Relaxed structures from a DFT study of NiCp2 adsorbed on Ni(111)

They can include metastable forms and reference structures, such as a clean host or a free molecule. Learned potentials proposed many of the starting structures, and made any amorphous part.

A slab (C10H10Ni101, net moment 62.1 μB), relaxed in rev-vdW-DF2 with the first 50 atoms held:
121
Lattice="12.3637 0 0 -6.1818 10.7072 0 0 0 25" pbc="T T F"
Ni 0 0 6
Ni 2.473 0 6
Ni 4.946 0 6
Ni 7.418 0 6
Ni 9.891 0 6
Ni -1.236 2.141 6
Ni 1.236 2.141 6
Ni 3.709 2.141 6
Ni 6.182 2.141 6
Ni 8.655 2.141 6
Ni -2.473 4.283 6
Ni 0 4.283 6
Ni 2.473 4.283 6
Ni 4.946 4.283 6
Ni 7.418 4.283 6
Ni -3.709 6.424 6
Ni -1.236 6.424 6
Ni 1.236 6.424 6
Ni 3.709 6.424 6
Ni 6.182 6.424 6
Ni -4.946 8.566 6
Ni -2.473 8.566 6
Ni 0 8.566 6
Ni 2.473 8.566 6
Ni 4.946 8.566 6
Ni 0 1.428 8.019
Ni 2.473 1.428 8.019
Ni 4.946 1.428 8.019
Ni 7.418 1.428 8.019
Ni 9.891 1.428 8.019
Ni -1.236 3.569 8.019
Ni 1.236 3.569 8.019
Ni 3.709 3.569 8.019
Ni 6.182 3.569 8.019
Ni 8.655 3.569 8.019
Ni -2.473 5.71 8.019
Ni 0 5.71 8.019
Ni 2.473 5.71 8.019
Ni 4.946 5.71 8.019
Ni 7.418 5.71 8.019
Ni -3.709 7.852 8.019
Ni -1.236 7.852 8.019
Ni 1.236 7.852 8.019
Ni 3.709 7.852 8.019
Ni 6.182 7.852 8.019
Ni -4.946 9.993 8.019
Ni -2.473 9.993 8.019
Ni 0 9.993 8.019
Ni 2.473 9.993 8.019
Ni 4.946 9.993 8.019
Ni 1.239 0.714 10.034
Ni 3.713 0.713 10.029
Ni 6.183 0.717 10.031
Ni 8.652 0.712 10.027
Ni 11.128 0.713 10.033
Ni 0.002 2.856 10.034
Ni 2.476 2.856 10.027
Ni 4.949 2.866 10.038
Ni 9.892 2.854 10.024
Ni -1.236 4.999 10.027
Ni 1.239 4.999 10.029
Ni 3.721 4.994 10.038
Ni -2.479 7.134 10.032
Ni 0.001 7.138 10.031
Ni 2.477 7.136 10.03
Ni -3.707 9.277 10.028
Ni -1.235 9.278 10.031
Ni 1.236 9.278 10.03
Ni 3.708 9.277 10.027
Ni 6.182 9.279 10.024
Ni 7.418 2.872 10.051
Ni 6.187 4.999 10.072
Ni 8.638 4.987 10.051
Ni 4.961 7.128 10.051
Ni 7.402 7.127 10.051
Ni -0.001 0.01 12.033
Ni 2.473 0.004 12.034
Ni 9.888 0.002 12.032
Ni -1.23 2.14 12.033
Ni 1.234 2.143 12.033
Ni 3.694 2.128 12.017
Ni 6.18 2.109 12.009
Ni 8.677 2.119 12.012
Ni -2.443 4.273 12.008
Ni 0.001 4.286 12.033
Ni 2.452 4.28 12.017
Ni -3.688 6.439 12.006
Ni -1.233 6.428 12.029
Ni 1.228 6.428 12.031
Ni 3.677 6.444 12.009
Ni -4.943 8.601 12.01
Ni -2.472 8.572 12.03
Ni -0.004 8.567 12.031
Ni 2.464 8.574 12.03
Ni 4.935 8.602 12.012
Ni -1.24 10.702 12.031
Ni 1.236 10.701 12.03
Ni 4.917 4.268 12.104
Ni 7.445 4.252 12.184
Ni 6.164 6.468 12.181
C 6.641 3.895 14.133
C 5.283 4.47 14.089
C 5.438 5.936 14.136
C 7.61 4.988 14.174
C 6.862 6.256 14.177
H 6.853 2.864 14.415
H 4.636 6.622 14.409
H 4.41 3.955 14.497
H 8.66 4.898 14.45
H 7.29 7.219 14.453
Ni 6.406 5.135 15.926
H 7.505 3.113 17.667
H 4.819 3.448 17.65
C 6.98 4.065 17.675
C 5.562 4.242 17.665
C 7.589 5.358 17.693
C 5.294 5.644 17.67
H 8.656 5.563 17.7
H 4.31 6.107 17.658
C 6.547 6.334 17.688
H 6.681 7.413 17.689

A slab (C10H10Ni101, net moment 62.1 μB), relaxed in rev-vdW-DF2 with the first 50 atoms held:
121
Lattice="12.3637 0 0 -6.1818 10.7072 0 0 0 25" pbc="T T F"
Ni 0 0 6
Ni 2.473 0 6
Ni 4.946 0 6
Ni 7.418 0 6
Ni 9.891 0 6
Ni -1.236 2.141 6
Ni 1.236 2.141 6
Ni 3.709 2.141 6
Ni 6.182 2.141 6
Ni 8.655 2.141 6
Ni -2.473 4.283 6
Ni 0 4.283 6
Ni 2.473 4.283 6
Ni 4.946 4.283 6
Ni 7.418 4.283 6
Ni -3.709 6.424 6
Ni -1.236 6.424 6
Ni 1.236 6.424 6
Ni 3.709 6.424 6
Ni 6.182 6.424 6
Ni -4.946 8.566 6
Ni -2.473 8.566 6
Ni 0 8.566 6
Ni 2.473 8.566 6
Ni 4.946 8.566 6
Ni 0 1.428 8.019
Ni 2.473 1.428 8.019
Ni 4.946 1.428 8.019
Ni 7.418 1.428 8.019
Ni 9.891 1.428 8.019
Ni -1.236 3.569 8.019
Ni 1.236 3.569 8.019
Ni 3.709 3.569 8.019
Ni 6.182 3.569 8.019
Ni 8.655 3.569 8.019
Ni -2.473 5.71 8.019
Ni 0 5.71 8.019
Ni 2.473 5.71 8.019
Ni 4.946 5.71 8.019
Ni 7.418 5.71 8.019
Ni -3.709 7.852 8.019
Ni -1.236 7.852 8.019
Ni 1.236 7.852 8.019
Ni 3.709 7.852 8.019
Ni 6.182 7.852 8.019
Ni -4.946 9.993 8.019
Ni -2.473 9.993 8.019
Ni 0 9.993 8.019
Ni 2.473 9.993 8.019
Ni 4.946 9.993 8.019
Ni 3.709 0.716 10.027
Ni 6.184 0.716 10.029
Ni 8.666 0.711 10.038
Ni 2.466 2.851 10.032
Ni 4.946 2.856 10.031
Ni 7.423 2.853 10.03
Ni -1.236 4.997 10.024
Ni 1.239 4.994 10.028
Ni 3.711 4.995 10.031
Ni 6.181 4.995 10.03
Ni 8.653 4.994 10.027
Ni -2.473 7.137 10.033
Ni 0.003 7.138 10.034
Ni 2.477 7.137 10.029
Ni 4.947 7.142 10.031
Ni 7.416 7.136 10.027
Ni -3.708 9.278 10.024
Ni -1.234 9.28 10.034
Ni 1.24 9.28 10.027
Ni 3.713 9.29 10.038
Ni 1.22 0.704 10.051
Ni 11.133 0.717 10.072
Ni -0.016 2.845 10.051
Ni 9.906 2.845 10.051
Ni 6.181 9.297 10.051
Ni 4.946 0.003 12.033
Ni 3.712 2.145 12.029
Ni 6.173 2.145 12.031
Ni 1.257 2.157 12.007
Ni 8.622 2.161 12.009
Ni -2.483 4.319 12.012
Ni 0.003 4.318 12.009
Ni 2.474 4.289 12.03
Ni 4.942 4.284 12.031
Ni 7.41 4.291 12.03
Ni -1.237 6.435 12.033
Ni 1.236 6.428 12.034
Ni 3.705 6.42 12.031
Ni 6.181 6.418 12.03
Ni 8.652 6.426 12.032
Ni -4.923 8.543 12.012
Ni 4.943 8.533 12.01
Ni -2.467 8.564 12.033
Ni -0.003 8.567 12.033
Ni 2.458 8.553 12.017
Ni -3.68 10.697 12.008
Ni 1.215 10.705 12.017
Ni 3.68 10.692 12.104
Ni -1.254 2.186 12.181
Ni -6.155 10.676 12.184
C 10.227 0.191 14.088
C 10.388 1.657 14.136
C 5.402 10.319 14.131
C 0.193 0.701 14.172
C -0.551 1.972 14.175
H 9.589 2.346 14.411
H 5.61 9.287 14.415
H 1.242 0.607 14.451
H -0.119 2.933 14.452
H 3.171 10.386 14.498
Ni 11.352 0.854 15.925
C -0.01 0.174 17.682
H 9.04 0.752 17.651
C 10.127 0.796 17.666
C -0.067 1.601 17.691
C 10.92 1.986 17.678
H 0.785 2.276 17.696
H 10.542 3.005 17.671
H 4.539 9.337 17.656
H -5.287 10.278 17.678
C 4.831 10.384 17.668

A slab (C10H10Ni101, net moment 62.1 μB), relaxed in rev-vdW-DF2 with the first 50 atoms held:
121
Lattice="12.3637 0 0 -6.1818 10.7072 0 0 0 25" pbc="T T F"
Ni 0 0 6
Ni 2.473 0 6
Ni 4.946 0 6
Ni 7.418 0 6
Ni 9.891 0 6
Ni -1.236 2.141 6
Ni 1.236 2.141 6
Ni 3.709 2.141 6
Ni 6.182 2.141 6
Ni 8.655 2.141 6
Ni -2.473 4.283 6
Ni 0 4.283 6
Ni 2.473 4.283 6
Ni 4.946 4.283 6
Ni 7.418 4.283 6
Ni -3.709 6.424 6
Ni -1.236 6.424 6
Ni 1.236 6.424 6
Ni 3.709 6.424 6
Ni 6.182 6.424 6
Ni -4.946 8.566 6
Ni -2.473 8.566 6
Ni 0 8.566 6
Ni 2.473 8.566 6
Ni 4.946 8.566 6
Ni 0 1.428 8.019
Ni 2.473 1.428 8.019
Ni 4.946 1.428 8.019
Ni 7.418 1.428 8.019
Ni 9.891 1.428 8.019
Ni -1.236 3.569 8.019
Ni 1.236 3.569 8.019
Ni 3.709 3.569 8.019
Ni 6.182 3.569 8.019
Ni 8.655 3.569 8.019
Ni -2.473 5.71 8.019
Ni 0 5.71 8.019
Ni 2.473 5.71 8.019
Ni 4.946 5.71 8.019
Ni 7.418 5.71 8.019
Ni -3.709 7.852 8.019
Ni -1.236 7.852 8.019
Ni 1.236 7.852 8.019
Ni 3.709 7.852 8.019
Ni 6.182 7.852 8.019
Ni -4.946 9.993 8.019
Ni -2.473 9.993 8.019
Ni 0 9.993 8.019
Ni 2.473 9.993 8.019
Ni 4.946 9.993 8.019
Ni 1.236 0.713 10.031
Ni 3.708 0.711 10.029
Ni 6.183 0.71 10.027
Ni 8.657 0.711 10.029
Ni 11.129 0.713 10.031
Ni 0.001 2.863 10.032
Ni 2.471 2.855 10.027
Ni 4.946 2.853 10.034
Ni 7.42 2.853 10.034
Ni 9.894 2.855 10.028
Ni 3.711 4.997 10.025
Ni 6.183 4.997 10.033
Ni 8.655 4.996 10.024
Ni 4.946 7.141 10.027
Ni 7.42 7.141 10.027
Ni -3.705 9.277 10.03
Ni -1.228 9.271 10.038
Ni 1.229 9.271 10.038
Ni 3.707 9.277 10.031
Ni 6.183 9.281 10.03
Ni -1.235 5.016 10.051
Ni 1.236 5.016 10.051
Ni -2.457 7.13 10.051
Ni 0 7.132 10.072
Ni 2.458 7.13 10.051
Ni 2.465 0.006 12.031
Ni 4.937 0.02 12.017
Ni 7.422 0.02 12.017
Ni 9.893 0.006 12.031
Ni 12.361 0.003 12.031
Ni 1.235 2.137 12.029
Ni 3.706 2.14 12.033
Ni 6.179 2.143 12.033
Ni 8.651 2.14 12.034
Ni 11.122 2.137 12.03
Ni -0.003 4.258 12.006
Ni 2.496 4.263 12.009
Ni 4.949 4.279 12.033
Ni 7.409 4.279 12.033
Ni 9.862 4.263 12.01
Ni 3.74 6.417 12.012
Ni 6.179 6.426 12.032
Ni 8.618 6.415 12.012
Ni -2.506 8.584 12.009
Ni 2.5 8.584 12.01
Ni 4.951 8.569 12.03
Ni 7.407 8.569 12.03
Ni -0.002 8.599 12.103
Ni -1.283 6.417 12.182
Ni 1.276 6.417 12.184
C -1.188 7.308 14.138
C 1.18 7.303 14.132
C -0.002 8.184 14.089
C -0.745 5.918 14.177
C 0.728 5.914 14.175
H 2.178 7.642 14.413
H -2.186 7.653 14.41
H -1.358 5.061 14.453
H 1.337 5.055 14.453
H 0.001 9.198 14.495
Ni -0.009 6.882 15.927
H 0.393 9.164 17.648
H 0.992 4.824 17.702
H -1.672 5.301 17.692
C 0.518 5.802 17.694
C -0.887 6.053 17.69
C 1.191 7.063 17.675
H 2.268 7.211 17.667
C -1.083 7.47 17.669
H -2.042 7.982 17.657
C 0.201 8.094 17.664

A slab (C10H10Ni101, net moment 62.1 μB), relaxed in rev-vdW-DF2 with the first 50 atoms held:
121
Lattice="12.3637 0 0 -6.1818 10.7072 0 0 0 25" pbc="T T F"
Ni 0 0 6
Ni 2.473 0 6
Ni 4.946 0 6
Ni 7.418 0 6
Ni 9.891 0 6
Ni -1.236 2.141 6
Ni 1.236 2.141 6
Ni 3.709 2.141 6
Ni 6.182 2.141 6
Ni 8.655 2.141 6
Ni -2.473 4.283 6
Ni 0 4.283 6
Ni 2.473 4.283 6
Ni 4.946 4.283 6
Ni 7.418 4.283 6
Ni -3.709 6.424 6
Ni -1.236 6.424 6
Ni 1.236 6.424 6
Ni 3.709 6.424 6
Ni 6.182 6.424 6
Ni -4.946 8.566 6
Ni -2.473 8.566 6
Ni 0 8.566 6
Ni 2.473 8.566 6
Ni 4.946 8.566 6
Ni 0 1.428 8.019
Ni 2.473 1.428 8.019
Ni 4.946 1.428 8.019
Ni 7.418 1.428 8.019
Ni 9.891 1.428 8.019
Ni -1.236 3.569 8.019
Ni 1.236 3.569 8.019
Ni 3.709 3.569 8.019
Ni 6.182 3.569 8.019
Ni 8.655 3.569 8.019
Ni -2.473 5.71 8.019
Ni 0 5.71 8.019
Ni 2.473 5.71 8.019
Ni 4.946 5.71 8.019
Ni 7.418 5.71 8.019
Ni -3.709 7.852 8.019
Ni -1.236 7.852 8.019
Ni 1.236 7.852 8.019
Ni 3.709 7.852 8.019
Ni 6.182 7.852 8.019
Ni -4.946 9.993 8.019
Ni -2.473 9.993 8.019
Ni 0 9.993 8.019
Ni 2.473 9.993 8.019
Ni 4.946 9.993 8.019
Ni 1.238 0.714 10.033
Ni 3.713 0.717 10.026
Ni 8.652 0.713 10.026
Ni 11.127 0.713 10.034
Ni 0 2.856 10.031
Ni 2.478 2.856 10.026
Ni 9.887 2.855 10.028
Ni -1.238 4.997 10.029
Ni 1.237 4.997 10.027
Ni 8.644 4.99 10.041
Ni -2.473 7.135 10.029
Ni -0.002 7.136 10.031
Ni 2.47 7.135 10.026
Ni 4.944 7.135 10.025
Ni 7.417 7.133 10.028
Ni -3.707 9.278 10.031
Ni -1.235 9.278 10.027
Ni 1.233 9.277 10.026
Ni 3.707 9.277 10.031
Ni 6.182 9.279 10.034
Ni 6.182 0.732 10.054
Ni 4.962 2.864 10.071
Ni 7.405 2.856 10.057
Ni 3.726 4.987 10.055
Ni 6.177 4.984 10.057
Ni 12.361 0.002 12.034
Ni -1.234 2.141 12.032
Ni 1.225 2.14 12.029
Ni 3.678 2.127 12.004
Ni 8.683 2.123 12.007
Ni -2.461 4.286 12.018
Ni -0.007 4.285 12.031
Ni 2.438 4.292 12.01
Ni -3.704 6.439 12.018
Ni -1.241 6.426 12.031
Ni 1.225 6.428 12.03
Ni 3.684 6.452 12.014
Ni 6.177 6.463 12.007
Ni -4.947 8.573 12.032
Ni -2.478 8.563 12.032
Ni -0.006 8.559 12.03
Ni 2.466 8.565 12.031
Ni 4.939 8.576 12.031
Ni -3.718 10.703 12.03
Ni -1.249 10.678 12.01
Ni 1.244 10.676 12.013
Ni 3.712 10.701 12.031
Ni 7.437 4.298 12.107
Ni 6.194 2.101 12.183
Ni 4.914 4.316 12.185
C 6.907 2.63 14.148
C 7.057 4.095 14.094
C 5.697 4.664 14.143
C 5.485 2.302 14.173
C 4.732 3.57 14.171
H 5.058 1.339 14.448
H 7.711 1.944 14.416
H 3.681 3.655 14.445
H 5.481 5.695 14.423
H 7.929 4.614 14.499
Ni 5.928 3.418 15.93
H 5.172 1.231 17.675
H 7.758 2.029 17.676
C 5.522 2.26 17.683
C 6.889 2.682 17.681
H 3.615 3.444 17.676
C 4.701 3.427 17.683
C 6.912 4.11 17.685
C 5.56 4.571 17.681
H 7.801 4.736 17.686
H 5.239 5.61 17.676
